Relaxed point defects in TiBa3Fe2O8 (P4/mmm)

Each is one defect in a periodic cell, named by the atoms that it adds and removes. Nearby atoms may have rearranged, and its site needn't be the most stable one. Unless it was free, the lattice is the bulk crystal's, which may come from another functional.

One interstitial O atom (Ba12Fe8O33Ti4, net moment 0.1 μB), relaxed in r2SCAN+U with the lattice free:
57
Lattice="-7.9663 0 -0.0009 0 7.9661 0.0008 11.9482 11.9479 -12.1869" pbc="T T T"
O 5.96 11.949 -12.185
O 3.997 13.909 -12.186
Ti 4.054 12.004 -12.118
O 3.994 11.944 -10.183
O 7.974 11.96 -10.229
O 4.01 15.924 -10.229
O 7.993 15.942 -10.198
Ba 2.016 9.966 -10.127
Ba 5.988 9.964 -10.133
Ba 2.014 13.937 -10.133
Ba 5.99 13.94 -10.131
Fe 7.982 11.953 -8.325
Fe 4.003 15.932 -8.325
Fe 7.986 15.935 -8.32
O 4.001 9.868 -8.054
O 1.918 11.951 -8.054
Fe 4.001 11.951 -8.087
O 6.081 11.951 -8.052
O 4.002 14.03 -8.052
O 2.027 7.967 -7.968
O 5.979 7.967 -7.968
O 0.018 9.976 -7.968
O 0.018 13.929 -7.967
Ba 2.048 9.997 -6.1
Ba 5.953 9.997 -6.1
O 4.001 11.95 -6.089
Ba 2.047 13.903 -6.1
Ba 5.953 13.903 -6.099
O 0.018 5.953 -4.231
O -1.993 7.967 -4.23
O 2.024 7.967 -4.23
O 0.018 9.977 -4.231
O 4 6.071 -4.14
O 4 9.866 -4.14
O -1.876 11.949 -4.14
O 1.914 11.949 -4.14
Fe 3.999 11.949 -4.103
Fe 0.019 3.982 -3.873
Fe -3.968 7.968 -3.873
Fe 0.015 7.965 -3.874
Ba -1.982 5.968 -2.067
Ba 2.013 5.97 -2.061
Ba -1.979 9.963 -2.061
Ba 2.01 9.96 -2.063
O -3.959 3.99 -2.018
O 0.027 3.974 -1.971
O -3.976 7.977 -1.971
O 0.008 7.958 -2
Ti -4.02 3.93 -0.075
O -3.963 2.025 -0.014
O -5.925 3.985 -0.014
O -1.945 3.987 -0.011
Ti -0.039 4.042 -0.004
O -7.949 5.948 -0.001
O -3.965 6.004 -0.011
Ti -3.908 7.91 -0.004
O -2.002 7.965 0
